Relaxed structures from a DFT study of these cases:
- tetrakis(dimethylamido)hafnium adsorbed on a full inhibitor layer of bis(dimethylamino)dimethylsilane (bound by SiMe2(NMe2)2 + H* → SiC4H12N* + C2H7N; 1.7 per nm²) on amorphous HfO2 with 6.7 OH per nm²
- the reaction Hf(NMe2)4 → HfC8H24N4(H)* (in which the surface's O-H bond parts, with what it took from the surface in brackets; Hf(NMe2)4 = tetrakis(dimethylamido)hafnium) at a full inhibitor layer of bis(dimethylamino)dimethylsilane (bound by SiMe2(NMe2)2 + H* → SiC4H12N* + C2H7N; 1.7 per nm²) on amorphous HfO2 with 6.7 OH per nm²
- the reaction O-H* + Hf(NMe2)4 → O-Hf(NMe2)3* + HNMe2 (Hf(NMe2)4 = tetrakis(dimethylamido)hafnium) at a full inhibitor layer of bis(dimethylamino)dimethylsilane (bound by SiMe2(NMe2)2 + H* → SiC4H12N* + C2H7N; 1.7 per nm²) on amorphous HfO2 with 6.7 OH per nm²
- the reaction O-[C4H12NSi]* + Hf(NMe2)4 → O-Hf(NMe2)3* + [C4H12NSi]NMe2 (Hf(NMe2)4 = tetrakis(dimethylamido)hafnium) at a full inhibitor layer of bis(dimethylamino)dimethylsilane (bound by SiMe2(NMe2)2 + H* → SiC4H12N* + C2H7N; 1.7 per nm²) on amorphous HfO2 with 6.7 OH per nm²
- tetrakis(dimethylamido)hafnium adsorbed on a full inhibitor layer of bis(dimethylamino)dimethylsilane (bound by SiMe2(NMe2)2 + H* → SiC4H12N* + C2H7N; 1.7 per nm²), less one molecule per cell, on amorphous HfO2 with 6.7 OH per nm²
- the reaction O-H* + Hf(NMe2)4 → O-Hf(NMe2)3* + HNMe2 (Hf(NMe2)4 = tetrakis(dimethylamido)hafnium) at a full inhibitor layer of bis(dimethylamino)dimethylsilane (bound by SiMe2(NMe2)2 + H* → SiC4H12N* + C2H7N; 1.7 per nm²), less one molecule per cell, on amorphous HfO2 with 6.7 OH per nm²
- the reaction Hf(NMe2)4 → HfC8H24N4(H)* (in which the surface's O-H bond parts, with what it took from the surface in brackets; Hf(NMe2)4 = tetrakis(dimethylamido)hafnium) at a full inhibitor layer of bis(dimethylamino)dimethylsilane (bound by SiMe2(NMe2)2 + H* → SiC4H12N* + C2H7N; 1.7 per nm²), less one molecule per cell, on amorphous HfO2 with 6.7 OH per nm²
- the reaction O-[C4H12NSi]* + Hf(NMe2)4 → O-Hf(NMe2)3* + [C4H12NSi]NMe2 (Hf(NMe2)4 = tetrakis(dimethylamido)hafnium) at a full inhibitor layer of bis(dimethylamino)dimethylsilane (bound by SiMe2(NMe2)2 + H* → SiC4H12N* + C2H7N; 1.7 per nm²), less one molecule per cell, on amorphous HfO2 with 6.7 OH per nm²

They can include metastable forms and reference structures, such as a clean host or a free molecule. Learned potentials proposed many of the starting structures, and made any amorphous part.

A slab (C14H53Hf29N5O63Si2), relaxed in r2SCAN+rVV10 with the first 49 atoms held:
166
Lattice="11.0452 0 0 -0.3012 10.8186 0 0 0 32.5" pbc="T T F"
H 3.936 6.808 6
O 4.147 7.473 6.655
H 0.503 1.544 7.021
H 2.618 3.776 7.005
O 1.034 0.885 7.479
O 1.971 3.436 7.627
H 6.892 8.544 7.691
O 1.544 9.102 7.869
O 9.528 8.735 8.066
Hf 3.057 7.979 8.209
H 4.377 10.627 8.22
O 2.018 6.307 8.3
O 4.565 9.685 8.312
O 6.901 8.257 8.61
Hf -0.088 9.996 8.559
O 10.165 4.413 8.75
Hf 2.333 1.742 8.914
O 4.261 1.958 8.916
Hf 1.026 4.792 8.981
H 6.879 6.044 8.958
O 9.872 0.572 9.287
O 6.962 5.309 9.578
O 7.571 2.533 9.751
Hf 8.725 8.243 9.782
O 1.72 0.124 9.932
Hf 5.617 9.168 10.042
O 1.548 3.061 10.13
Hf 8.717 4.309 10.109
O 3.958 7.954 10.117
Hf 5.618 2.347 10.356
O 9.403 6.454 10.389
O 10.53 9.066 10.431
O 5.564 0.263 10.567
Hf 8.797 1.012 10.78
O 7.66 9.826 10.836
O 0.983 5.385 10.872
O 5.046 4.194 10.951
O 6.887 7.56 10.973
O 9.74 2.813 11.216
Hf 6.206 5.764 11.69
O 1.466 8.172 11.661
Hf 0.733 10.249 11.7
Hf -0.152 6.857 11.828
Hf 0.517 3.438 11.92
O 7.726 4.499 11.956
O 4.279 2.079 12.061
O 6.846 1.814 12.203
Hf 3.387 7.977 12.179
O 5.192 9.052 12.168
O 9.977 0.193 12.257
O 1.013 1.497 12.364
O 4.173 6.136 12.354
Hf 5.193 0.316 12.644
O 10.275 5.044 12.595
O 2.778 10.19 12.58
Hf 4.032 3.943 12.802
O 9.399 8.121 12.845
Hf 7.365 8.645 12.784
O 2.053 4.073 13.138
O 6.793 6.851 13.476
O 6.727 10.44 13.51
Hf 7.438 3.188 13.583
O 5.782 4.358 13.611
O 0.437 9.914 13.731
O 0.411 6.854 13.901
Hf 10.765 1.067 13.988
O -0.057 3.15 14.182
O 3.02 8.103 14.249
O 8.839 1.781 14.309
O 4.482 0.102 14.534
O 3.818 2.746 14.632
Hf 10.264 5.151 14.581
Hf 2.261 10.108 14.734
Hf 10.155 8.621 14.772
O 6.473 1.908 14.947
O 8.281 4.748 14.852
H 5.464 5.365 14.955
O 7.861 8.702 15
O 1.54 1.206 15.097
Hf 1.875 3.321 15.062
Hf 7.859 0.21 15.164
O 3.175 5.147 15.231
Hf 1.922 6.82 15.359
O 9.569 10.527 15.374
Hf 7.532 6.653 15.485
O 9.585 6.838 15.625
O 0.771 4.98 15.835
O 5.64 5.776 15.846
O 0.998 8.65 15.843
Hf 4.767 1.578 15.918
H 8.871 3.696 16.739
O 3.164 10.811 16.706
O 6.53 0.275 16.78
O 2.861 3.187 17.014
H 6.369 3.464 16.966
Hf 4.109 4.989 17.02
O 5.431 3.289 17.102
O 2.978 6.785 17.147
H 4.995 8.802 17.221
H 6.108 10.363 17.393
O 7.442 6.603 17.497
H 8.449 2.228 17.633
H 10.137 2.754 17.559
C 9.099 3.124 17.64
H 2.403 3.026 17.849
H 2.979 7.567 17.784
H 0.461 7.552 17.903
H 0.289 5.806 18.104
H 0.55 9.869 18.088
H 1.014 0.791 18.182
C 4.861 8.63 18.291
Si 2.88 10.524 18.285
H 5.105 7.583 18.48
C 0.285 6.757 18.642
C 1.069 10.67 18.617
N 3.474 8.905 18.668
N 8.894 3.91 18.833
H 5.588 9.218 18.878
H 4.199 1.916 18.961
O 3.929 4.986 19.035
Hf 8.374 5.894 19.047
H 5.281 0.579 19.268
C 4.228 0.876 19.288
H 1.151 6.756 19.321
N 10.088 6.944 19.348
H 10.014 9.068 19.3
H 1.027 3.943 19.407
H 1.948 2.418 19.557
H 0.786 10.652 19.67
H 5.98 3.634 19.814
H 8.353 2.26 20.047
H 10.086 2.622 20.015
C 9.086 3.08 20.009
C 1.741 3.385 20.023
C 10.016 8.229 20.01
C 3.257 8.533 20.067
H 3.443 7.468 20.183
H 3.917 0.884 20.336
H 5.485 6.53 20.314
Si 3.271 4.413 20.413
H 2.223 8.729 20.356
H 9.108 8.304 20.613
H -0.171 8.38 20.687
H 6.074 2.195 20.84
C 5.819 3.264 20.827
H 3.925 9.075 20.753
H 8.979 3.66 20.93
N 7.485 6.225 20.854
H 1.217 3.15 20.954
N 4.451 3.465 21.236
C 6.13 6.583 21.191
H 1.758 6.235 21.268
H 6.528 3.776 21.492
C 2.615 5.673 21.642
H 6.063 7.6 21.613
H 9.346 5.917 21.794
H 5.709 5.894 21.939
C 8.301 6.117 22.048
H 3.366 6.375 22.006
C 4.173 2.893 22.532
H 2.263 5.11 22.513
H 4.431 1.823 22.555
H 8.279 7.048 22.636
H 7.947 5.31 22.71
H 3.115 2.979 22.786
H 4.75 3.38 23.334

A slab (C16H60Hf29N6O63Si2), relaxed in r2SCAN+rVV10 with the first 49 atoms held:
176
Lattice="11.0452 0 0 -0.3012 10.8186 0 0 0 32.5" pbc="T T F"
H 3.936 6.808 6
O 4.147 7.473 6.655
H 0.503 1.544 7.021
H 2.618 3.776 7.005
O 1.034 0.885 7.479
O 1.971 3.436 7.627
H 6.892 8.544 7.691
O 1.544 9.102 7.869
O 9.528 8.735 8.066
Hf 3.057 7.979 8.209
H 4.377 10.627 8.22
O 2.018 6.307 8.3
O 4.565 9.685 8.312
O 6.901 8.257 8.61
Hf -0.088 9.996 8.559
O 10.165 4.413 8.75
Hf 2.333 1.742 8.914
O 4.261 1.958 8.916
Hf 1.026 4.792 8.981
H 6.879 6.044 8.958
O 9.872 0.572 9.287
O 6.962 5.309 9.578
O 7.571 2.533 9.751
Hf 8.725 8.243 9.782
O 1.72 0.124 9.932
Hf 5.617 9.168 10.042
O 1.548 3.061 10.13
Hf 8.717 4.309 10.109
O 3.958 7.954 10.117
Hf 5.618 2.347 10.356
O 9.403 6.454 10.389
O 10.53 9.066 10.431
O 5.564 0.263 10.567
Hf 8.797 1.012 10.78
O 7.66 9.826 10.836
O 0.983 5.385 10.872
O 5.046 4.194 10.951
O 6.887 7.56 10.973
O 9.74 2.813 11.216
Hf 6.206 5.764 11.69
O 1.466 8.172 11.661
Hf 0.733 10.249 11.7
Hf -0.152 6.857 11.828
Hf 0.517 3.438 11.92
O 7.726 4.499 11.956
O 4.279 2.079 12.061
O 6.846 1.814 12.203
Hf 3.387 7.977 12.179
O 5.192 9.052 12.168
O 9.961 0.175 12.273
O 0.991 1.491 12.365
O 4.183 6.128 12.35
Hf 5.156 0.304 12.625
O 10.294 5.037 12.605
O 2.778 10.189 12.551
Hf 7.386 8.714 12.732
Hf 4.031 3.958 12.838
O 9.403 8.101 12.785
O 2.061 3.985 13.155
O 6.754 6.902 13.467
O 6.695 10.472 13.477
Hf 7.491 3.156 13.586
O 5.817 4.312 13.605
O 0.445 9.907 13.736
O 0.358 6.901 13.921
Hf 10.8 1.073 14.011
O 3.008 8.121 14.234
O 8.867 1.74 14.271
O -0.061 3.157 14.277
O 4.456 0.082 14.52
Hf 10.228 5.16 14.587
Hf 10.141 8.605 14.744
Hf 2.255 10.084 14.748
O 8.286 4.705 14.838
O 7.955 8.791 14.822
O 3.902 2.799 14.85
O 6.56 1.897 15.049
H 5.803 4.883 14.989
Hf 7.905 0.152 15.129
O 1.581 1.203 15.113
O 3.24 5.235 15.071
Hf 1.894 3.333 15.179
Hf 1.921 6.807 15.348
Hf 7.394 6.718 15.356
O 9.63 10.537 15.434
O 9.438 6.857 15.648
O 0.757 5.092 15.81
Hf 4.877 1.441 15.948
O 5.878 5.343 15.898
O 0.997 8.632 15.883
O 3.164 10.678 16.744
O 6.235 10.785 16.704
O 6.509 7.798 16.833
Hf 4.111 4.803 16.879
H 6.096 9.837 16.907
O 2.519 3.528 17.113
O 2.916 6.597 17.196
O 5.064 2.919 17.427
H 5.9 7.294 17.388
H 7.909 3.882 17.714
H 0.231 10.705 17.665
H 2.985 7.405 17.754
H 1.259 1.413 18.135
H 7.619 2.194 18.114
H 5.645 3.063 18.209
H 0.64 5.419 18.182
H 10.424 4.212 18.35
Si 2.634 10.489 18.267
C 1.206 0.348 18.391
H 1.678 3.45 18.415
H 8.285 6.149 18.41
C 7.839 3.177 18.546
H 0.61 8.399 18.477
H 9.556 0.631 18.564
O 5.047 5.529 18.574
C 0.177 4.725 18.886
N 2.631 8.83 18.863
H 8.819 3.099 19.039
H 5.127 0.419 19.108
H 7.416 7.411 19.246
H 3.93 1.695 19.275
N 1.19 3.74 19.342
C 7.727 6.367 19.324
C 1.349 8.259 19.268
H 0.789 0.176 19.39
C 4.088 0.62 19.384
H 2.649 5.275 19.439
H 1.463 7.184 19.426
H 4.669 8.808 19.396
C 9.253 0.221 19.527
N 6.791 3.572 19.477
H 9.241 9.977 19.538
H 8.159 0.264 19.579
Si 6.256 5.247 19.602
H 10.804 5.267 19.736
H 3.795 7.333 19.776
C 3.712 8.424 19.757
C 2.282 4.446 20.047
H 6.523 1.612 20.177
H 3.116 3.758 20.201
H 8.422 6.279 20.163
H 0.964 8.69 20.206
H 3.96 0.344 20.431
N 9.861 0.944 20.63
C 6.626 2.628 20.568
Hf 0.352 2.26 20.808
H 3.57 8.775 20.792
H 9.076 4.088 20.951
H 1.933 4.839 21.008
H 5.721 2.85 21.135
H 7.474 2.628 21.265
C 5.666 5.511 21.363
H 5.454 6.574 21.508
H 4.747 4.966 21.591
H 0.53 10.272 21.835
C 9.321 0.491 21.904
N 1.773 1.335 21.894
C 9.5 4.323 21.93
H 8.236 0.65 21.963
H 9.659 5.412 21.964
H 2.288 10.208 22.005
H 6.42 5.222 22.099
H 9.202 10.235 22.053
H 3.862 1.512 22.178
N 10.737 3.604 22.172
H 2.971 3.035 22.276
C 1.386 10.761 22.3
C 2.922 1.971 22.512
H 9.782 1.026 22.741
H 8.74 4.079 22.686
H 1.286 10.671 23.391
C 0.22 3.939 23.476
H 2.881 1.874 23.607
H 0.449 5.013 23.552
H 1.131 3.383 23.688
H 10.539 3.711 24.271

A slab (C16H60Hf29N6O63Si2), relaxed in r2SCAN+rVV10 with the first 49 atoms held:
176
Lattice="11.0452 0 0 -0.3012 10.8186 0 0 0 32.5" pbc="T T F"
H 3.936 6.808 6
O 4.147 7.473 6.655
H 0.503 1.544 7.021
H 2.618 3.776 7.005
O 1.034 0.885 7.479
O 1.971 3.436 7.627
H 6.892 8.544 7.691
O 1.544 9.102 7.869
O 9.528 8.735 8.066
Hf 3.057 7.979 8.209
H 4.377 10.627 8.22
O 2.018 6.307 8.3
O 4.565 9.685 8.312
O 6.901 8.257 8.61
Hf -0.088 9.996 8.559
O 10.165 4.413 8.75
Hf 2.333 1.742 8.914
O 4.261 1.958 8.916
Hf 1.026 4.792 8.981
H 6.879 6.044 8.958
O 9.872 0.572 9.287
O 6.962 5.309 9.578
O 7.571 2.533 9.751
Hf 8.725 8.243 9.782
O 1.72 0.124 9.932
Hf 5.617 9.168 10.042
O 1.548 3.061 10.13
Hf 8.717 4.309 10.109
O 3.958 7.954 10.117
Hf 5.618 2.347 10.356
O 9.403 6.454 10.389
O 10.53 9.066 10.431
O 5.564 0.263 10.567
Hf 8.797 1.012 10.78
O 7.66 9.826 10.836
O 0.983 5.385 10.872
O 5.046 4.194 10.951
O 6.887 7.56 10.973
O 9.74 2.813 11.216
Hf 6.206 5.764 11.69
O 1.466 8.172 11.661
Hf 0.733 10.249 11.7
Hf -0.152 6.857 11.828
Hf 0.517 3.438 11.92
O 7.726 4.499 11.956
O 4.279 2.079 12.061
O 6.846 1.814 12.203
Hf 3.387 7.977 12.179
O 5.192 9.052 12.168
O 9.961 0.176 12.272
O 4.182 6.127 12.349
O 0.991 1.49 12.363
Hf 5.157 0.304 12.626
O 10.291 5.036 12.599
O 2.778 10.191 12.552
Hf 7.384 8.708 12.736
Hf 4.033 3.96 12.839
O 9.4 8.102 12.785
O 2.063 3.984 13.152
O 6.751 6.899 13.472
O 6.697 10.47 13.478
Hf 7.487 3.154 13.589
O 5.816 4.31 13.612
O 0.444 9.906 13.734
O 0.359 6.901 13.914
Hf 10.798 1.072 14.007
O 3.012 8.123 14.232
O 8.865 1.737 14.273
O -0.063 3.155 14.268
O 4.458 0.079 14.521
Hf 10.228 5.159 14.579
Hf 10.142 8.602 14.744
Hf 2.255 10.086 14.747
O 8.285 4.704 14.842
O 7.95 8.783 14.83
O 3.9 2.796 14.86
O 6.56 1.892 15.049
H 5.79 4.886 15.014
Hf 7.905 0.149 15.131
O 1.579 1.2 15.108
O 3.238 5.23 15.071
Hf 1.893 3.33 15.176
Hf 1.926 6.805 15.338
Hf 7.403 6.706 15.366
O 9.629 10.533 15.43
O 9.446 6.851 15.645
O 0.759 5.091 15.792
O 5.866 5.347 15.918
O 0.997 8.632 15.875
Hf 4.876 1.437 15.953
O 6.237 10.789 16.709
O 3.172 10.695 16.753
Hf 4.089 4.792 16.894
O 6.599 7.744 16.911
H 6.103 9.849 16.941
O 2.494 3.531 17.117
O 2.911 6.607 17.185
O 5.06 2.911 17.434
H 5.982 7.246 17.462
H 0.248 10.737 17.545
H 2.992 7.408 17.746
H 7.777 4.18 17.809
H 1.238 1.43 18.113
H 7.641 2.443 18.05
H 10.324 4.418 18.121
H 0.639 5.522 18.105
H 9.515 0.698 18.244
H 5.592 3.038 18.249
C 1.174 0.356 18.326
Si 2.611 10.518 18.269
H 1.487 3.475 18.372
H 0.617 8.393 18.4
C 7.782 3.397 18.571
O 4.945 5.492 18.631
C 0.061 4.853 18.741
H 8.066 6.428 18.939
N 2.612 8.86 18.862
H 8.78 3.362 19.04
H 8.052 0.217 19.11
C 9.148 0.19 19.138
H 9.151 9.954 19.06
H 5.074 0.49 19.183
C 1.329 8.258 19.216
H 0.703 0.148 19.293
H 3.848 1.746 19.289
N 0.954 3.783 19.255
C 4.021 0.675 19.415
H 1.462 7.185 19.367
H 2.53 5.19 19.465
H 4.629 8.882 19.466
N 6.737 3.614 19.558
H 10.658 5.409 19.565
H 6.923 7.521 19.678
Si 6.034 5.213 19.784
C 7.367 6.527 19.775
H 3.785 7.371 19.772
C 3.673 8.46 19.781
C 2.042 4.404 20.047
H 6.677 1.601 20.138
H 0.903 8.67 20.143
N 9.665 0.806 20.348
H 2.795 3.649 20.276
H 3.861 0.407 20.461
Hf 0.032 2.232 20.638
C 6.741 2.595 20.591
H 7.939 6.506 20.706
H 9.133 4.482 20.76
H 3.485 8.776 20.82
H 1.649 4.834 20.972
H 7.656 2.614 21.198
H 5.882 2.709 21.251
C 9.072 0.206 21.531
H 7.979 0.322 21.546
C 5.232 5.223 21.479
H 4.446 4.474 21.588
H 4.775 6.202 21.648
H 8.983 9.945 21.57
H 0.345 10.189 21.576
N 1.42 1.313 21.769
C 9.435 4.493 21.809
H 2.092 10.256 21.845
H 9.875 5.482 22.016
N 10.357 3.416 22.117
C 1.133 10.722 22.108
H 3.455 1.779 22.15
H 5.962 5.059 22.276
H 9.469 0.658 22.445
H 2.317 3.11 22.424
H 8.513 4.413 22.403
C 2.447 2.031 22.506
H 0.982 10.574 23.187
C 10.568 3.319 23.547
H 2.403 1.779 23.575
H 0.17 2.477 23.786
H -0.02 4.234 23.953
H 9.614 3.177 24.075

A slab (C16H60Hf29N6O63Si2), relaxed in r2SCAN+rVV10 with the first 49 atoms held:
176
Lattice="11.0452 0 0 -0.3012 10.8186 0 0 0 32.5" pbc="T T F"
H 3.936 6.808 6
O 4.147 7.473 6.655
H 0.503 1.544 7.021
H 2.618 3.776 7.005
O 1.034 0.885 7.479
O 1.971 3.436 7.627
H 6.892 8.544 7.691
O 1.544 9.102 7.869
O 9.528 8.735 8.066
Hf 3.057 7.979 8.209
H 4.377 10.627 8.22
O 2.018 6.307 8.3
O 4.565 9.685 8.312
O 6.901 8.257 8.61
Hf -0.088 9.996 8.559
O 10.165 4.413 8.75
Hf 2.333 1.742 8.914
O 4.261 1.958 8.916
Hf 1.026 4.792 8.981
H 6.879 6.044 8.958
O 9.872 0.572 9.287
O 6.962 5.309 9.578
O 7.571 2.533 9.751
Hf 8.725 8.243 9.782
O 1.72 0.124 9.932
Hf 5.617 9.168 10.042
O 1.548 3.061 10.13
Hf 8.717 4.309 10.109
O 3.958 7.954 10.117
Hf 5.618 2.347 10.356
O 9.403 6.454 10.389
O 10.53 9.066 10.431
O 5.564 0.263 10.567
Hf 8.797 1.012 10.78
O 7.66 9.826 10.836
O 0.983 5.385 10.872
O 5.046 4.194 10.951
O 6.887 7.56 10.973
O 9.74 2.813 11.216
Hf 6.206 5.764 11.69
O 1.466 8.172 11.661
Hf 0.733 10.249 11.7
Hf -0.152 6.857 11.828
Hf 0.517 3.438 11.92
O 7.726 4.499 11.956
O 4.279 2.079 12.061
O 6.846 1.814 12.203
Hf 3.387 7.977 12.179
O 5.192 9.052 12.168
O 9.959 0.177 12.269
O 0.993 1.493 12.355
O 4.19 6.124 12.367
Hf 5.169 0.306 12.63
O 10.289 5.041 12.608
O 2.778 10.184 12.55
Hf 7.397 8.718 12.726
Hf 4.054 3.943 12.85
O 9.408 8.101 12.775
O 2.078 4.012 13.156
O 6.764 6.896 13.466
O 6.712 10.475 13.462
Hf 7.474 3.167 13.599
O 5.804 4.321 13.672
O 0.442 9.905 13.728
O 0.358 6.89 13.93
Hf 10.789 1.073 14.003
O -0.054 3.168 14.235
O 3.008 8.094 14.225
O 8.864 1.765 14.287
O 4.472 0.04 14.518
Hf 10.214 5.174 14.594
Hf 10.151 8.602 14.739
Hf 2.254 10.073 14.737
O 3.858 2.732 14.832
O 8.266 4.722 14.834
O 7.973 8.794 14.806
O 6.534 1.888 15.022
Hf 7.905 0.162 15.122
O 1.554 1.211 15.09
Hf 1.874 3.331 15.128
H 5.791 4.855 15.235
O 3.212 5.149 15.22
Hf 7.368 6.754 15.348
Hf 1.95 6.796 15.369
O 9.627 10.537 15.405
O 9.408 6.867 15.653
O 0.748 5.072 15.819
Hf 4.861 1.419 15.947
O 1.004 8.605 15.858
O 5.873 5.374 16.096
O 6.265 7.958 16.582
O 3.089 10.699 16.701
O 6.215 10.764 16.662
H 5.394 7.618 16.815
H 6.092 9.787 16.76
O 2.507 3.415 17.15
Hf 4.088 4.822 17.079
O 3.144 6.787 17.112
O 5.118 2.925 17.418
H 7.659 4.121 17.448
H 7.916 2.394 17.539
H 0.521 0.357 17.618
H 3.099 7.558 17.755
H 0.234 9.456 17.935
H 0.334 4.548 18.034
C 8.025 3.329 18.097
H 2.114 3.402 18.062
H 5.737 2.98 18.18
Si 2.481 10.443 18.194
H 9.095 3.479 18.299
C 0.627 10.41 18.284
H 6.526 6.242 18.513
H 5.096 9.521 18.456
H 8.281 6.074 18.622
H 1.414 5.721 18.763
N 3.107 8.909 18.814
H 3.194 1.934 18.954
H 0.126 2.332 19.008
C 0.74 4.89 18.993
O 4.058 5.026 19.068
C 7.359 6.149 19.208
H 4.928 7.911 19.157
C 4.526 8.929 19.169
C 3.474 0.941 19.301
N 7.222 3.232 19.335
H 0.272 10.605 19.298
H 4.565 0.905 19.357
H 7.165 1.125 19.376
H -0.097 5.289 19.579
H 1.297 8.19 19.602
N 1.453 3.824 19.694
H 7.42 7.082 19.77
C 0.569 2.701 19.946
C 2.338 8.316 19.898
C 7.525 1.957 19.992
H 8.605 1.82 20.141
H 2.753 7.335 20.146
H 4.689 9.35 20.174
H 3.084 0.812 20.309
Si 7.237 4.679 20.332
H 1.116 1.875 20.397
H 10.783 2.962 20.615
Hf 3.203 4.325 20.723
H 9.644 4.812 20.838
H 5.228 6.742 20.824
H 2.368 8.921 20.82
H 7.042 1.892 20.966
H 0.771 6.46 20.971
C 8.746 4.693 21.443
N 5.836 4.815 21.466
H 5.207 1.698 21.572
C 5.609 6.261 21.722
N 3.412 2.692 21.98
H 8.871 3.789 22.041
C 1.127 6.388 21.994
H 6.529 6.773 22.04
H 8.713 5.542 22.131
N 2.362 5.643 22.089
H 3.927 0.651 22.174
C 4.369 1.656 22.265
H 1.239 7.413 22.381
H 4.876 6.385 22.517
H 1.776 1.516 22.646
H 6.571 3.191 22.628
H 1.482 3.263 22.641
H 0.332 5.909 22.589
C 2.242 2.498 22.826
C 6.151 4.185 22.766
H 4.759 1.729 23.293
H 6.872 4.78 23.34
H 5.244 4.073 23.358
C 2.754 5.613 23.485
H 3.586 4.932 23.661
H 3.05 6.611 23.85
H 2.505 2.54 23.895
H 1.922 5.277 24.124

A slab (C10H42Hf29N4O63Si), relaxed in r2SCAN+rVV10 with the first 49 atoms held:
149
Lattice="11.0452 0 0 -0.3012 10.8186 0 0 0 32.5" pbc="T T F"
H 3.936 6.808 6
O 4.147 7.473 6.655
H 0.503 1.544 7.021
H 2.618 3.776 7.005
O 1.034 0.885 7.479
O 1.971 3.436 7.627
H 6.892 8.544 7.691
O 1.544 9.102 7.869
O 9.528 8.735 8.066
Hf 3.057 7.979 8.209
H 4.377 10.627 8.22
O 2.018 6.307 8.3
O 4.565 9.685 8.312
O 6.901 8.257 8.61
Hf -0.088 9.996 8.559
O 10.165 4.413 8.75
Hf 2.333 1.742 8.914
O 4.261 1.958 8.916
Hf 1.026 4.792 8.981
H 6.879 6.044 8.958
O 9.872 0.572 9.287
O 6.962 5.309 9.578
O 7.571 2.533 9.751
Hf 8.725 8.243 9.782
O 1.72 0.124 9.932
Hf 5.617 9.168 10.042
O 1.548 3.061 10.13
Hf 8.717 4.309 10.109
O 3.958 7.954 10.117
Hf 5.618 2.347 10.356
O 9.403 6.454 10.389
O 10.53 9.066 10.431
O 5.564 0.263 10.567
Hf 8.797 1.012 10.78
O 7.66 9.826 10.836
O 0.983 5.385 10.872
O 5.046 4.194 10.951
O 6.887 7.56 10.973
O 9.74 2.813 11.216
Hf 6.206 5.764 11.69
O 1.466 8.172 11.661
Hf 0.733 10.249 11.7
Hf -0.152 6.857 11.828
Hf 0.517 3.438 11.92
O 7.726 4.499 11.956
O 4.279 2.079 12.061
O 6.846 1.814 12.203
Hf 3.387 7.977 12.179
O 5.192 9.052 12.168
O 9.963 0.174 12.266
O 4.181 6.119 12.346
O 0.993 1.489 12.354
O 2.787 10.185 12.545
Hf 5.15 0.298 12.632
O 10.293 5.038 12.6
Hf 7.386 8.708 12.734
Hf 4.039 3.968 12.817
O 9.41 8.101 12.786
O 2.074 3.972 13.156
O 6.75 6.898 13.464
O 6.696 10.468 13.479
Hf 7.49 3.144 13.593
O 5.805 4.292 13.613
O 0.453 9.912 13.732
O 0.379 6.876 13.92
Hf 10.793 1.07 14
O -0.055 3.16 14.229
O 3.014 8.121 14.238
O 8.865 1.743 14.278
O 4.447 0.08 14.53
Hf 10.237 5.158 14.586
Hf 10.158 8.603 14.742
O 8.294 4.713 14.808
O 7.951 8.779 14.824
Hf 2.249 10.082 14.767
H 5.798 4.902 14.938
O 3.868 2.784 14.957
Hf 7.905 0.144 15.134
O 1.564 1.225 15.096
O 6.549 1.882 15.053
Hf 1.889 3.33 15.128
O 3.243 5.231 15.076
Hf 7.429 6.727 15.361
Hf 1.94 6.8 15.363
O 9.626 10.526 15.398
O 9.467 6.852 15.633
O 0.763 5.045 15.832
O 5.89 5.363 15.851
O 0.998 8.627 15.86
Hf 4.878 1.399 15.995
O 6.217 10.753 16.689
O 3.096 10.736 16.768
Hf 4.209 4.871 16.9
O 6.634 7.736 16.913
H 6.108 9.813 16.935
H 7.932 2.637 17.113
O 2.458 3.608 17.215
O 2.942 6.616 17.187
O 5.053 2.939 17.432
H 8.165 4.339 17.43
H 1.731 4.153 17.545
H 6.068 7.234 17.518
H 0.062 10.047 17.686
H 2.965 7.42 17.776
H 0.707 0.945 17.853
C 8.218 3.35 17.9
H 5.819 3.018 18.06
H 9.267 3.16 18.171
Si 2.441 10.502 18.261
C 0.605 10.778 18.283
H 9.582 7.151 18.415
O 5.138 5.576 18.517
N 2.815 8.863 18.828
H 4.899 9.186 18.779
H 9.77 5.5 19.026
H 7.176 1.162 19.068
N 7.336 3.275 19.058
H 3.223 1.914 19.18
H 0.838 8.245 19.179
H 7.646 8.518 19.247
C 9.438 6.506 19.296
H 0.216 10.768 19.305
C 3.528 0.899 19.445
H 4.62 0.867 19.443
C 4.148 8.72 19.42
H 4.399 7.657 19.504
C 7.439 1.994 19.738
Hf 6.608 5.09 19.712
N 8.061 6.495 19.733
C 1.803 8.24 19.684
H 2.079 7.198 19.88
H 8.461 1.812 20.096
H 10.102 6.873 20.092
C 7.598 7.823 20.098
H 6.555 7.792 20.439
H 4.218 9.176 20.419
H 3.193 0.695 20.467
H 6.768 1.967 20.599
H 4.435 3.577 20.669
H 1.696 8.744 20.657
H 8.191 8.24 20.926
C 4.67 4.015 21.647
N 5.854 4.85 21.571
H 3.784 4.58 21.972
H 4.809 3.179 22.349
H 7.079 6.08 22.738
C 6.196 5.447 22.841
H 5.374 6.066 23.233
H 6.416 4.682 23.599
